Relaxed surfaces of BaRb2Cu4O8 (C2/m)

Miller indices refer to the conventional cell with roughly a = 24.0 Å, b = 5.4 Å, c = 7.8 Å, beta = 99.3°. A slab's termination, or an adsorbate's site, needn't be the most stable one. Unless it was free, the lattice is the bulk crystal's, which may come from another functional.

A (20-1) slab (4 Ba, 16 Cu, 32 O and 8 Rb atoms), relaxed in r2SCAN with the first 24 atoms held:
60
Lattice="5.3886 0 0 2.6943 13.3367 0 0 0 28.7022" pbc="T T F"
Cu 2.694 13.267 12.03
Cu 5.389 13.214 12.089
O 1.355 0.995 12.602
O 4.034 0.995 12.602
O 1.339 5.397 12.563
O 4.049 5.397 12.563
Ba 2.694 9.864 12.583
Cu 2.694 6.462 13.136
Cu 5.389 6.515 13.077
Rb 5.389 3.246 13.704
O 4.035 7.582 13.652
O 6.742 7.582 13.652
Rb 2.694 1.429 14.998
O 4.035 10.402 15.041
O 6.742 10.402 15.041
Cu 5.389 11.508 15.536
Cu 2.694 11.494 15.616
O 1.339 3.659 16.105
O 4.05 3.659 16.105
Ba 5.389 8.128 16.107
O 4.05 12.597 16.11
O 6.727 12.597 16.11
Cu 2.694 4.762 16.599
Cu 5.389 4.748 16.678
Rb 2.694 5.122 7.503
O 1.351 0.461 8.522
O 4.038 0.461 8.522
Cu 2.694 1.675 8.577
Cu 5.389 1.672 8.634
O 1.353 2.9 8.748
O 4.036 2.9 8.748
O 4.042 7.167 8.856
O 6.735 7.167 8.856
Ba 5.389 11.652 9.32
Cu 2.694 8.247 9.409
Cu 5.389 8.238 9.436
Rb 5.389 5.056 10.034
O 4.038 9.331 9.999
O 6.739 9.331 9.999
Rb 2.694 3.189 11.322
O 4.035 12.115 11.583
O 6.742 12.115 11.583
O 1.353 5.885 17.103
O 4.035 5.885 17.103
Rb 5.389 1.451 17.359
Rb 5.389 12.92 18.642
O 4.045 8.661 18.684
O 6.732 8.661 18.684
Cu 2.694 9.77 19.226
Cu 5.389 9.724 19.303
Ba 2.694 6.339 19.368
O 4.042 10.82 19.835
O 6.735 10.82 19.835
O 1.324 1.747 19.926
O 4.064 1.747 19.926
Cu 2.694 2.951 20.055
Cu 5.389 2.994 20.088
O 1.364 4.185 20.16
O 4.025 4.185 20.16
Rb 2.694 12.868 21.187

A (100) slab (2 Ba, 8 Cu, 16 O and 4 Rb atoms), relaxed in r2SCAN:
30
Lattice="5.3886 0 0 0 7.8573 0 0 0 26.8291" pbc="T T F"
Rb 0 1.965 8.098
Rb 0 5.893 8.06
O 1.334 3.942 9.399
O 4.055 3.942 9.399
O 1.334 7.845 9.399
O 4.055 7.845 9.399
Cu 2.694 0.033 10.6
Cu 2.694 3.897 10.6
Cu 0 3.973 10.637
Cu 0 7.814 10.637
O 1.358 0.005 11.84
O 4.03 0.005 11.84
O 1.358 3.926 11.84
O 4.03 3.926 11.84
Ba 0 1.965 13.415
Ba 2.694 5.894 13.415
O 1.358 0.005 14.989
O 4.03 0.005 14.989
O 1.358 3.926 14.989
O 4.03 3.926 14.989
Cu 2.694 0.033 16.229
Cu 2.694 3.898 16.229
Cu 0 3.974 16.192
Cu 0 7.814 16.192
O 1.334 3.943 17.43
O 4.055 3.943 17.43
O 1.334 7.846 17.43
O 4.055 7.846 17.43
Rb 0 1.965 18.731
Rb 0 5.894 18.769

A (021) slab (10 Ba, 40 Cu, 80 O and 20 Rb atoms), relaxed in r2SCAN with the first 62 atoms held:
150
Lattice="13.6061 0 0 5.7318 14.6282 0 0 0 30.1938" pbc="T T F"
Rb 5.519 2.846 12.322
Ba 10.304 5.42 12.612
Rb 15.089 7.995 12.901
O 5.658 5.532 13.024
O 15.324 12.851 13.04
Cu 8.723 2.415 13.113
Cu 4.733 9.783 13.087
O 7.806 6.681 13.172
O 17.478 13.992 13.16
O 0.904 0.852 13.327
O 10.571 8.17 13.338
Cu 13.617 5.049 13.409
Cu 9.666 12.439 13.385
O 3.044 2.02 13.467
O 12.716 9.33 13.452
Rb 12.933 14.157 13.594
Ba 8.068 9.43 13.884
Rb 3.204 4.703 14.175
O 7.361 2.211 14.302
O 17.027 9.53 14.317
O 9.5 3.379 14.442
Cu 6.471 6.421 14.383
O 5.566 10.69 14.43
Cu 16.126 13.811 14.359
O 12.265 4.868 14.609
O 8.33 12.179 14.597
Cu 1.682 1.817 14.655
O 14.419 6.009 14.728
Cu 11.404 9.077 14.681
O 10.478 13.328 14.744
Rb 14.654 10.865 14.867
Ba 5.833 13.44 15.157
Rb 4.886 1.386 15.447
Cu 8.137 3.175 15.632
O 5.121 6.242 15.585
O 14.794 13.552 15.569
O 11.21 0.072 15.717
O 7.275 7.383 15.705
Cu 4.252 10.435 15.658
O 13.975 1.561 15.884
Cu 13.069 5.83 15.93
O 10.04 8.872 15.872
O 2.513 2.722 15.997
O 12.179 10.04 16.012
Cu 9.146 13.068 15.954
Rb 16.336 7.548 16.139
Ba 11.472 2.821 16.429
Rb 12.339 12.722 16.72
O 16.497 10.231 16.847
O 6.825 2.921 16.862
Cu 5.923 7.202 16.904
Cu 15.607 14.441 16.928
O 8.969 4.082 16.975
O 5.03 11.399 16.987
O 11.734 5.57 17.142
Cu 1.201 2.468 17.226
Cu 10.818 9.836 17.2
O 7.794 12.887 17.154
O 13.882 6.719 17.289
O 9.948 14.029 17.274
Rb 4.452 4.257 17.412
Ba 9.237 6.831 17.702
Rb 13.885 12.479 8.103
O 16.37 11.16 8.328
O 4.917 12.192 8.471
O 4.241 0.132 8.583
Rb 4.725 3.008 8.634
Rb 14.977 8.834 8.643
Cu 4.46 10.449 8.585
O 7.917 13.607 8.633
Cu 9.601 12.969 8.787
O 3.98 8.772 9.163
O 6.123 9.899 9.231
Cu 16.979 12.568 9.32
O 9.085 11.297 9.433
O 11.255 12.392 9.437
O 7.28 2.842 9.488
Cu 2.748 0.402 9.602
O 14.223 6.553 9.807
Cu 7.619 4.573 9.853
Ba 8.529 8.751 10.136
Cu 12.58 7.206 10.154
Rb 6.261 0.201 10.299
O 15.463 12.836 10.298
O 5.915 5.189 10.39
O 8.224 6.168 10.543
Cu 5.083 9.19 10.542
Ba 6.593 12.365 10.508
O 17.705 13.783 10.486
Cu 8.667 2.623 10.606
Rb 3.457 6.291 10.578
O 1.281 0.503 10.695
O 12.997 8.959 10.738
O 3.446 1.64 10.759
O 10.896 7.603 10.779
Cu 10.164 11.818 10.81
Cu 13.657 5.266 10.901
Rb 13.443 11.409 11.547
Ba 12.458 1.55 11.729
Cu 16.469 13.354 11.741
O 10.005 2.817 11.839
Cu 6.861 5.962 11.759
O 3.93 8.744 11.846
O 7.99 1.37 11.851
O 6.16 9.809 11.897
O 12.705 4.215 12.046
Cu 2.201 1.256 12.061
Cu 11.78 8.592 12.055
O 8.939 11.346 12.081
O 15.001 5.189 12.233
O 11.028 12.641 12.18
O 14.233 14.202 18.13
O 10.616 0.911 18.197
Cu 7.541 4.041 18.162
Rb 14.19 9.582 18.164
Cu 17.396 10.977 18.248
O 4.762 6.69 18.269
O 13.362 2.378 18.356
Cu 12.484 6.611 18.446
O 6.881 7.756 18.378
O 9.566 9.413 18.489
Cu 8.696 13.641 18.543
O 2.005 3.455 18.568
Ba 7.135 10.635 18.562
O 11.734 10.635 18.597
Rb 5.815 1.179 18.973
Cu 6.371 6.078 19.041
Cu 9.15 0.825 19.251
O 6.068 4.257 19.28
O 8.042 5.393 19.302
Cu 14.08 3.56 19.507
Rb 15.866 6.377 19.506
Cu 11.126 9.127 19.471
O 16.098 11.024 19.545
O 4.885 11.345 19.631
O 7.674 12.837 19.792
O 3.44 0.11 19.942
O 11.314 7.213 19.863
O 12.613 7.872 19.896
Cu 17.153 12.263 20.395
Ba 12.083 1.156 20.555
Cu 7.507 14.405 20.64
O 8.086 1.089 20.7
O 9.227 1.911 20.706
Rb 14.017 12.694 20.677
O 12.962 4.065 20.849
O 14.263 4.595 20.99
O 16.53 13.684 21.14
Rb 2.961 2.613 21.342
O 0.853 1.015 21.408

A (111) slab (10 Ba, 40 Cu, 80 O and 20 Rb atoms), relaxed in r2SCAN:
150
Lattice="9.5276 0 0 -0.0954 12.4191 0 0 0 38.1533" pbc="T T F"
Rb 9.204 3.467 7.784
O 6.986 5.545 8.147
Rb 4.866 3.518 8.274
O 7.177 0.375 8.481
O 2.062 2.052 8.755
Cu 8.228 6.65 8.806
O 7.112 1.728 8.893
Cu 5.954 6.821 8.891
O 4.396 5.926 9.386
O 0.095 5.576 9.474
O 9.07 8.006 9.703
Cu 1.65 0.863 9.909
O 5.3 8.237 9.942
Cu 6.286 0.603 10.055
Rb 2.147 4.226 10.537
O 1.277 11.7 10.797
Cu -0.02 6.7 10.907
Cu 4.476 6.897 10.898
Ba 3.326 9.923 10.929
O 5.575 11.517 10.879
Ba 7.537 9.452 11.127
O 5.61 1.531 11.435
O 0.92 1.607 11.359
Rb 8.084 3.2 11.408
O 3.999 5.506 11.909
Cu 0.319 0.055 12.101
O 0.072 5.371 12.143
Cu 5 0.056 12.305
O 9.235 7.772 12.392
O 4.145 7.91 12.419
O 9.017 10.987 12.871
O 4.27 10.976 13.132
Cu 8.477 6.32 13.198
Rb 5.163 3.574 13.273
Cu 3.413 6.457 13.299
O 8.916 0.941 13.381
O 4.192 0.937 13.662
O 7.554 4.903 13.825
Rb 1.809 2.488 13.864
O 2.914 4.971 14.182
Cu 8.181 11.884 14.236
O 7.456 7.304 14.363
Cu 3.357 11.881 14.429
O 2.742 7.352 14.739
Ba 0.331 8.824 14.92
Ba 5.044 8.796 14.965
O 7.536 10.387 15.062
Cu 6.761 5.825 15.177
O 2.67 10.411 15.229
Rb 8.367 2.916 15.424
Cu 1.952 5.854 15.413
O 7.542 0.316 15.672
O 2.633 0.37 15.763
O 6.026 4.344 15.926
O 1.067 4.394 16.012
Rb 5.111 1.709 16.18
O 5.932 6.706 16.54
Cu 6.786 11.256 16.48
Cu 1.908 11.305 16.621
O 0.966 6.758 16.652
Cu 5.148 5.221 17.249
O 6.062 9.789 17.278
Cu 0.24 5.259 17.375
O 1.207 9.805 17.382
Rb 2.005 2.409 17.606
O 5.968 12.154 17.842
O 4.422 3.749 18.027
O 1.095 12.159 17.997
O 9.103 3.753 18.136
Rb 8.356 1.111 18.383
O 4.346 6.114 18.626
Cu 5.213 10.693 18.612
Cu 0.358 10.667 18.739
O 9.042 6.103 18.803
Ba 2.005 7.649 19.077
Ba 6.769 7.649 19.077
Cu 3.652 4.632 19.414
O 4.496 9.195 19.35
Cu 8.325 4.606 19.542
O 9.192 9.184 19.528
Rb 5.278 1.768 19.77
O 4.435 11.545 20.017
O 9.116 11.549 20.126
O 2.916 3.14 20.156
O 7.57 3.145 20.311
Rb 2.1 0.47 20.548
O 2.804 5.494 20.771
Cu 3.771 10.039 20.779
O 7.476 5.51 20.876
Cu 8.39 10.077 20.904
Cu 2.103 3.993 21.532
O 3.044 8.541 21.501
O 7.606 8.592 21.613
Cu 6.752 4.043 21.673
Rb 8.522 1.17 21.973
O 2.943 10.905 22.142
O 7.512 10.954 22.228
O 1.473 2.509 22.39
O 6.092 2.564 22.481
Cu 2.058 9.444 22.741
Rb 5.171 12.382 22.73
O 1.341 4.888 22.924
Cu 6.777 9.474 22.976
O 6.002 4.912 23.091
Ba 3.679 6.474 23.234
Ba 8.494 6.502 23.188
O 1.269 7.946 23.414
Cu 0.653 3.417 23.725
O 6.082 7.995 23.79
Cu 5.357 3.415 23.918
O 1.096 10.327 23.971
Rb 2.297 0.392 24.289
O 5.984 10.395 24.328
O 9.441 1.943 24.491
O 4.717 1.938 24.773
Cu 0.598 8.842 24.854
Rb 8.375 11.725 24.881
O 9.268 4.323 25.021
Cu 5.061 8.979 24.955
O 4.521 4.311 25.282
O 9.393 7.388 25.734
Cu 8.633 2.824 25.849
O 4.303 7.526 25.761
O 3.939 9.928 26.01
Cu 3.786 2.825 26.052
O 0.011 9.793 26.244
O 8.023 1.348 26.718
Rb 5.454 12.098 26.746
O 3.186 1.273 26.795
Ba 6 5.846 27.027
Ba 0.684 5.375 27.224
Cu 4.03 8.599 27.246
O 7.963 3.781 27.274
Cu 9.062 8.402 27.256
O 2.734 3.599 27.356
Rb 1.863 11.072 27.616
Cu 7.347 2.276 28.098
Cu 2.455 2.017 28.245
O 8.238 7.061 28.211
O 4.467 7.293 28.451
O 3.915 9.723 28.679
O 9.142 9.373 28.767
O 6.522 1.151 29.26
Cu 7.584 8.478 29.263
Cu 5.31 8.649 29.348
O 2.044 0.828 29.398
O 6.456 2.504 29.672
Rb 8.672 11.78 29.879
O 6.552 9.753 30.006
Rb 4.334 11.831 30.369

A (001) slab (4 Ba, 16 Cu, 32 O and 8 Rb atoms), relaxed in r2SCAN with the first 22 atoms held:
60
Lattice="5.3886 0 0 2.6943 12.1237 0 0 0 30.8983" pbc="T T F"
O 4.05 9.123 12.226
O 6.727 9.123 12.226
Rb 2.694 6.665 12.623
Ba 5.389 1.273 13.507
Rb 5.389 8.004 14.392
O 1.356 5.546 14.788
O 4.033 5.546 14.788
Cu 2.694 4.327 14.954
Cu 5.389 4.361 15.027
O 1.341 3.14 15.195
O 4.048 3.14 15.195
O 1.341 0.037 15.704
O 4.048 0.037 15.704
Cu 2.694 10.949 15.936
Cu 5.389 10.959 15.856
O 4.049 9.75 16.089
O 6.728 9.75 16.089
Rb 2.694 7.278 16.501
Ba 2.694 1.909 17.384
Rb 5.389 8.663 18.267
O 4.034 6.191 18.679
O 6.744 6.191 18.679
Rb 2.694 6.306 8.102
O 4.038 8.62 8.232
O 6.74 8.62 8.232
Cu 5.389 9.833 8.327
Cu 2.694 9.836 8.399
O 4.048 11.036 8.567
O 6.73 11.036 8.567
Ba 2.694 0.569 9.99
Rb 5.389 7.452 10.348
O 1.366 5.008 10.57
O 4.023 5.008 10.57
Cu 2.694 3.831 10.938
Cu 5.389 3.845 10.903
O 1.336 2.658 11.257
O 4.053 2.658 11.257
Cu 2.694 10.318 12.09
O 4.042 11.549 12.056
O 6.735 11.549 12.056
Cu 5.389 10.338 12.179
Cu 5.389 4.996 18.696
O 1.335 3.763 18.814
O 4.053 3.763 18.814
Cu 2.694 4.973 18.81
O 1.345 0.535 19.626
O 4.044 0.535 19.626
Cu 2.694 11.46 19.939
Cu 5.389 11.502 20.002
O 4.058 10.313 20.328
O 6.719 10.313 20.328
Rb 2.694 7.874 20.545
Ba 5.389 2.628 20.889
O 1.34 4.291 22.304
O 4.049 4.291 22.304
Cu 2.694 5.471 22.535
Cu 5.389 5.508 22.511
O 4.027 6.702 22.67
O 6.75 6.702 22.67
Rb 5.389 9.006 22.797

A (22-1) slab (10 Ba, 40 Cu, 80 O and 20 Rb atoms), relaxed in r2SCAN with the first 53 atoms held:
150
Lattice="12.4195 0 0 3.6535 16.2062 0 0 0 28.3158" pbc="T T F"
Cu 5.353 4.316 11.909
Cu 7.147 12.352 11.938
O 3.253 0.497 12.121
O 5.077 8.596 12.11
Rb 9.429 9.973 12.13
O 12.644 1.179 12.617
O 14.468 9.279 12.606
Rb 11.964 16.012 12.592
Cu 12.369 5.534 12.795
Cu 14.205 13.561 12.816
O 10.292 1.716 12.985
Ba 2.338 3.056 12.992
O 6.804 4.397 12.999
O 12.122 9.824 13.001
O 8.627 12.495 12.983
Cu 4.727 0.578 13.19
Cu 6.544 8.758 13.169
O 4.452 4.934 13.367
Rb 8.785 6.307 13.392
O 6.281 13.04 13.378
O 1.423 5.616 13.863
Rb 11.32 12.346 13.855
O 3.252 13.723 13.875
Cu 13.602 9.967 14.047
Cu 11.742 1.797 14.075
O 8.015 8.839 14.236
O 6.191 0.741 14.251
O 11.492 6.141 14.265
Ba 3.544 7.49 14.25
O 13.315 14.239 14.25
Cu 7.765 13.183 14.426
Cu 5.904 5.013 14.454
O 3.835 1.257 14.626
Rb 8.187 2.634 14.646
O 5.665 9.364 14.638
O 0.806 1.94 15.123
Rb 10.722 8.673 15.109
O 2.636 10.046 15.134
Cu 12.962 6.222 15.332
Cu 14.78 14.402 15.311
O 10.88 2.485 15.518
O 7.385 5.156 15.5
O 12.703 10.583 15.502
Ba 4.749 11.924 15.509
O 9.215 13.264 15.516
Cu 5.302 1.419 15.685
Cu 7.138 9.446 15.706
O 5.039 5.701 15.895
O 6.863 13.801 15.884
Rb 11.196 15.174 15.909
Rb 10.078 5.007 16.371
O 2.01 6.384 16.391
O 3.834 14.483 16.38
Rb 9.971 10.965 7.567
O 11.365 8.766 7.725
O 5.677 2.884 8.073
Rb 7.485 4.901 8.093
O 7.547 10.001 8.473
O 3.159 3.407 8.574
O 5.237 10.567 8.611
Ba 1.261 1.954 8.727
Cu 6.052 8.941 8.671
O 14.004 11.862 8.818
O 12.777 4.17 8.931
Rb 6.931 0.725 9.044
Cu 12.468 8.787 8.994
O 12.64 12.031 8.984
O 12.658 14.918 9.098
O 6.904 7.423 9.178
O 10.238 4.726 9.311
Cu 4.722 3.436 9.421
Cu 6.674 11.273 9.397
Ba 2.372 5.747 9.511
O 4.629 8.07 9.479
O 8.547 14.857 9.467
Rb 9.623 7.381 9.55
Cu 14.008 15.8 9.609
Cu 7.168 13.743 9.823
O 6.268 15.328 9.865
O 12.006 0.257 10.136
O 13.901 8.547 10.096
O 8.103 12.101 10.249
Cu 11.725 4.732 10.26
Cu 13.649 12.814 10.32
O 6.223 3.68 10.446
Rb 10.55 13.408 10.358
O 9.686 0.988 10.511
O 11.542 9.183 10.476
O 5.828 12.554 10.533
Ba 3.505 10.289 10.591
Cu 5.978 7.823 10.708
Cu 7.775 15.904 10.741
O 3.856 4.083 10.933
Rb 8.825 3.51 11.221
O 13.21 4.758 11.39
O 15.14 12.987 11.361
Cu 11.181 1.103 11.533
Cu 12.986 9.155 11.558
O 5.618 0.017 11.705
O 10.89 5.446 11.734
O 7.433 8 11.777
O 12.745 13.423 11.79
Ba 4.693 14.854 11.917
Ba 2.208 0.039 16.373
O 8.65 9.763 16.613
Cu 14.14 10.664 16.588
Cu 12.297 2.509 16.652
O 12.069 6.967 16.721
O 13.888 14.904 16.836
Cu 8.323 14.03 16.93
Cu 6.52 5.743 16.966
O 6.631 1.141 17.072
O 6.314 9.873 17.264
Rb 10.541 11.537 17.335
O 4.401 1.68 17.411
Rb 9.226 1.321 17.549
O 3.242 10.716 17.57
Ba 3.37 4.483 17.658
Cu 13.471 6.949 17.848
Cu 15.409 15.252 17.781
O 9.777 14.538 17.949
Cu 8.924 16.174 17.858
O 1.227 2.431 18.013
O 13.323 11.336 18.117
O 7.489 15.127 18.112
O 7.898 5.461 18.155
Cu 5.926 2.319 18.327
O 11.298 2.712 18.301
Cu 7.911 9.637 18.271
O 5.552 5.984 18.501
O 4.488 15.864 18.6
Cu 12.335 1.189 18.745
Cu 6.577 4.557 19.018
Ba 4.79 8.597 19.006
O 9.518 9.724 19.043
O 10.965 0.025 19.116
O 7.457 2.949 19.08
O 2.361 6.483 19.074
Cu 14.761 10.809 19.119
Cu 12.771 3.644 19.206
Rb 12.865 13.9 19.183
O 12.493 7.345 19.334
O 5.142 3.513 19.413
Rb 9.395 7.157 19.717
O 7.136 8.967 19.707
Cu 13.319 5.814 19.938
Rb 11.911 9.729 20.216
O 11.968 4.75 20.365
O 3.211 10.16 20.408
Rb 9.716 3.249 20.6

A (221) slab (10 Ba, 40 Cu, 80 O and 20 Rb atoms), relaxed in r2SCAN with the first 51 atoms held:
150
Lattice="12.4195 0 0 1.3155 16.5607 0 0 0 28.1258" pbc="T T F"
O 9.827 13.472 11.848
O 9.166 5.196 11.859
O 2.096 0.171 12.067
O 2.758 8.446 12.052
O 6.204 1.703 12.449
O 6.858 9.989 12.465
O 12.195 4.955 12.668
Rb 5.475 12.39 12.701
O 12.856 13.232 12.657
Cu 7.693 5.78 12.758
Cu 8.36 13.987 12.787
Ba 11.36 15.651 12.876
Cu 0.626 0.755 12.964
Cu 1.293 8.962 12.994
O 8.55 1.511 13.094
Rb 3.511 2.352 13.05
O 9.21 9.787 13.083
O 2.128 4.753 13.287
O 2.782 13.039 13.302
O 6.228 6.296 13.699
O 6.889 14.571 13.685
O 11.579 1.27 13.903
Rb 4.877 8.712 13.938
O 12.239 9.547 13.892
Cu 7.066 2.034 14.013
Cu 7.757 10.385 13.994
Ba 10.081 3.692 14.107
Cu 0.677 5.351 14.201
Cu 1.302 13.561 14.22
O 8.584 6.115 14.311
O 9.239 14.399 14.322
Rb 4.182 15.234 14.276
O 1.515 1.089 14.515
O 2.17 9.374 14.53
O 5.616 2.632 14.928
O 6.277 10.907 14.912
O 11.613 5.874 15.12
O 12.268 14.159 15.131
Rb 4.233 5.033 15.164
Cu 7.766 14.984 15.221
Cu 7.117 6.63 15.25
Ba 10.118 8.294 15.338
Cu 13.119 9.959 15.427
Cu 12.47 1.605 15.456
O 7.968 2.43 15.546
Rb 3.584 11.555 15.513
O 8.623 10.714 15.557
O 2.201 13.956 15.749
O 1.54 5.682 15.765
O 5.647 7.214 16.147
O 6.301 15.5 16.162
Rb 9.169 5.334 6.774
O 3.081 13.635 7.732
Rb 2.751 1.839 7.844
Ba 12.108 13.939 8.312
Cu 2.972 15.302 8.316
O 3.138 4.827 8.413
O 11.121 16.107 8.477
Cu 2.252 6.399 8.634
O 0.594 0.198 8.737
O 9.588 6.877 8.657
Rb 6.13 14.015 8.726
O 8.757 14.682 8.666
O 7.881 3.946 8.753
O 9.262 3.797 9.076
O 0.903 7.504 9.066
Cu 2.711 12.785 9.24
Cu 1.727 4.287 9.373
Cu 8.719 8.167 9.365
Cu 9.573 16.184 9.381
Ba 11.002 1.669 9.504
O 3.293 7.671 9.496
O 10.488 12.717 9.515
O 4.183 16.194 9.461
O 7.446 9.25 9.95
Rb 5.472 3.087 10
O 6.779 0.506 10.079
O 1.097 12.519 10.132
O 12.581 4.008 10.241
Rb 4.795 9.783 10.222
Cu 9.141 13.686 10.182
Cu 1.354 0.098 10.424
Cu 8.291 4.728 10.359
Cu 1.848 8.15 10.489
O 9.751 8.901 10.618
O 9.131 0.549 10.735
Ba 11.313 6.569 10.658
O 3.454 12.255 10.808
O 2.564 3.494 10.852
O 7.543 13.851 11.147
O 6.834 5.343 11.2
O 12.222 0.383 11.377
O 12.811 8.672 11.446
Cu 8.293 9.474 11.545
Rb 6.047 16.086 11.503
Cu 7.651 1.106 11.564
Rb 4.174 6.007 11.563
Ba 11.291 11.18 11.572
Cu 1.951 12.76 11.725
Cu 1.162 4.22 11.798
O 10.981 2.165 16.286
O 11.629 10.503 16.339
Rb 3.481 1.323 16.441
Cu 6.534 3.078 16.418
Cu 7.136 11.289 16.452
Ba 10.129 12.957 16.505
Cu 12.511 5.989 16.746
Cu 13.19 14.506 16.669
O 7.955 7.048 16.803
O 8.661 15.378 16.758
O 0.866 2.16 17.001
Rb 2.829 7.746 16.973
O 1.621 10.25 16.993
O 5.079 3.642 17.367
O 5.652 11.635 17.511
O 11.73 15.066 17.592
Ba 8.941 0.946 17.696
Cu 7.192 15.912 17.689
Cu 11.756 2.817 17.807
O 11.15 6.432 17.834
Cu 6.426 7.407 17.76
Cu 12.575 10.867 17.845
O 7.452 3.419 17.946
O 8.061 11.897 17.889
Rb 4.275 14.218 17.988
O 1.635 14.755 18.243
O 1.087 5.891 18.258
O 10.149 3.171 18.461
Rb 2.59 3.653 18.628
O 5.708 16.384 18.642
Ba 8.967 5.458 18.688
O 4.962 8.021 18.717
Cu 5.965 3.235 18.94
Cu 6.733 11.356 18.962
Cu 12.71 15.672 18.965
O 6.704 0.056 19.144
Cu 12.054 5.308 19.183
O 11.613 11.666 19.155
O 12.55 3.521 19.309
Rb 3.304 10.577 19.287
O 7.166 7.342 19.445
O 12.945 11.505 19.5
Cu 5.248 0.996 19.709
O 10.454 0.228 19.821
Cu 6.232 8.869 19.793
O 5.927 10.54 20.312
O 5.095 2.667 20.384
O 10.823 5.217 20.413
Rb 5.065 5.85 20.605
Rb 10.814 2.547 21.129

A (310) slab (6 Ba, 24 Cu, 48 O and 12 Rb atoms), relaxed in r2SCAN with the first 34 atoms held:
90
Lattice="7.8573 0 0 -1.9635 14.4383 0 0 0 29.2992" pbc="T T F"
O -0.007 7.957 12.447
O 3.938 7.952 12.444
O 1.973 12.723 12.415
O 5.886 12.728 12.419
Rb 0 10.793 12.727
Rb 3.931 10.773 12.714
Cu -0.04 6.188 12.868
Cu 3.971 6.183 12.864
O 0.004 4.427 13.311
O 3.926 4.422 13.308
Ba 5.894 2.371 13.541
O 0.004 0.32 13.773
O 3.927 0.316 13.77
Cu 2.007 12.993 14.213
Cu 5.853 12.998 14.217
Rb 1.967 8.388 14.354
Rb 5.893 8.408 14.367
O 1.973 11.224 14.635
O 5.886 11.229 14.638
O -0.007 6.458 14.666
O 3.938 6.453 14.662
Cu 0.037 4.698 15.113
Cu 3.894 4.693 15.109
O 0.004 2.926 15.534
O 3.926 2.921 15.53
Ba 1.965 0.863 15.773
O 1.963 13.239 16.013
O 5.898 13.243 16.016
Cu 1.93 11.466 16.434
Cu 5.931 11.471 16.437
O -0.007 4.941 16.912
O 3.938 4.935 16.909
O 1.973 9.707 16.88
O 5.886 9.712 16.884
Rb 4.009 13.763 7.873
O 4.265 1.307 8.019
O -0.037 10.923 7.984
O 4.032 10.898 7.977
Rb 0.137 14.146 8.069
Cu -0.161 9.306 8.516
Cu 4.153 9.282 8.508
O -0.28 7.542 8.857
O 4.262 7.521 8.859
O -0.024 3.333 9.34
Ba 5.897 5.194 9.26
O 4.122 3.378 9.527
Cu 4.184 1.616 9.747
Rb 1.995 11.457 9.803
Cu -0.134 1.743 9.912
Rb 5.93 11.624 9.875
O 2.082 14.248 10.128
O 5.852 14.376 10.107
O -0.048 9.51 10.282
O 4.038 9.506 10.271
Cu -0.07 7.727 10.654
Cu 4.032 7.725 10.651
O -0.048 5.953 11.065
O 4.005 5.955 11.061
Ba 2.108 3.902 11.177
O 4.038 1.806 11.565
O 0.099 1.829 11.673
Cu 3.946 0.042 11.946
Cu 0.055 0.046 11.971
Rb 3.933 7.66 17.199
Cu -0.048 3.182 17.319
Cu 3.979 3.185 17.321
Rb -0.006 7.674 17.273
O -0.052 1.389 17.651
O 3.976 1.397 17.665
Ba 3.914 13.704 18.131
O 1.937 11.747 18.228
O 5.916 11.749 18.229
Cu 2.026 9.993 18.677
Cu 5.828 9.995 18.682
O 0.034 3.33 19.146
O 3.903 3.359 19.149
O 2.11 8.219 19.113
O 5.743 8.22 19.118
Rb 1.917 5.297 19.341
Cu 0.123 1.552 19.412
Cu 3.8 1.579 19.424
Rb 5.953 5.262 19.414
O -1.875 14.369 19.922
O 1.856 14.393 19.928
Ba 0 12.483 19.989
O 1.774 10.28 20.457
O 6.079 10.283 20.46
Cu -1.151 8.616 20.636
Cu 1.147 8.614 20.632
O -0.003 7.244 20.805

A (31-1) slab (6 Ba, 24 Cu, 48 O and 12 Rb atoms), relaxed in r2SCAN with the first 32 atoms held:
90
Lattice="9.5276 0 0 3.3367 13.1906 0 0 0 27.9834" pbc="T T F"
O 4.296 6.106 11.972
O 9.048 6.104 11.981
O 1.052 0.105 12.325
O 5.812 0.102 12.302
Cu 8.262 7.68 12.448
Rb 5.149 10.55 12.363
Cu 3.495 7.664 12.452
Cu 5.082 1.678 12.83
Cu 9.85 1.694 12.825
Rb 11.532 11.998 12.914
O 2.765 9.253 12.953
O 7.532 9.257 12.976
O 4.296 3.254 13.297
O 9.048 3.252 13.305
O 2.765 7.046 13.997
O 7.531 7.035 13.987
O 4.279 1.043 14.329
O 9.065 1.035 14.328
Rb 8.388 11.507 14.367
Cu 6.802 8.614 14.512
Cu 11.562 8.638 14.497
Ba 5.148 5.615 14.654
Ba 9.912 5.615 14.654
Cu 3.494 2.616 14.796
Cu 8.263 2.592 14.81
Rb 5.246 12.914 14.94
O 6.018 10.187 14.978
O 10.759 10.194 14.98
O 2.766 4.195 15.321
O 7.531 4.184 15.311
O 6 7.975 16.011
O 10.776 7.978 16.003
O 3.303 5.328 7.51
Rb 4.859 10.142 8.048
Rb 8.109 8.5 8.06
Cu 4.771 5.963 8.242
O 7.277 11.433 8.233
O 12.248 11.622 8.293
Cu 1.932 5.792 8.502
O 10.443 7.281 8.846
O 5.669 7.442 8.828
Cu 6.685 12.894 8.891
Cu 11.594 13.009 8.992
O 2.847 1.356 9.44
O 7.68 1.46 9.514
O 5.546 5.18 9.767
O 10.504 5.1 9.934
Rb 11.506 9.567 10.045
O 5.828 12.288 10.326
Cu 9.792 6.7 10.43
O 10.64 12.367 10.353
Cu 5.081 6.81 10.46
Ba 3.438 3.714 10.716
Ba 8.208 3.773 10.73
Cu 1.847 0.724 10.822
Cu 6.632 0.792 10.837
Rb 8.29 10.957 10.799
O 9.016 8.278 10.89
O 4.334 8.361 11.001
O 1.128 2.33 11.333
O 5.898 2.369 11.362
O 2.756 1.969 16.356
O 7.539 1.984 16.391
Cu 5.257 9.59 16.506
Cu 9.987 9.555 16.478
Rb 11.725 12.502 16.48
Cu 1.977 3.529 16.832
Cu 6.823 3.574 16.861
O 9.329 11.19 16.943
O 4.688 11.241 16.987
Rb 5.128 0.719 17.073
O 10.782 5.15 17.177
O 6.062 5.179 17.209
O 9.2 8.945 18.012
O 4.476 9.045 18.087
O 1.015 2.965 18.305
O 5.978 2.997 18.386
Ba 2.176 7.306 18.396
Cu 8.542 10.586 18.443
Ba 6.884 7.374 18.474
Cu 3.94 10.746 18.54
Cu 5.109 4.584 18.634
Cu 9.796 4.609 18.599
Rb 2.18 0.54 18.93
O 4.325 6.033 19.127
O 3.251 12.205 19.123
O 9.066 6.044 19.187
Rb 8.228 1.614 19.296
O 7.647 11.896 19.316
O 7.502 10.633 19.929
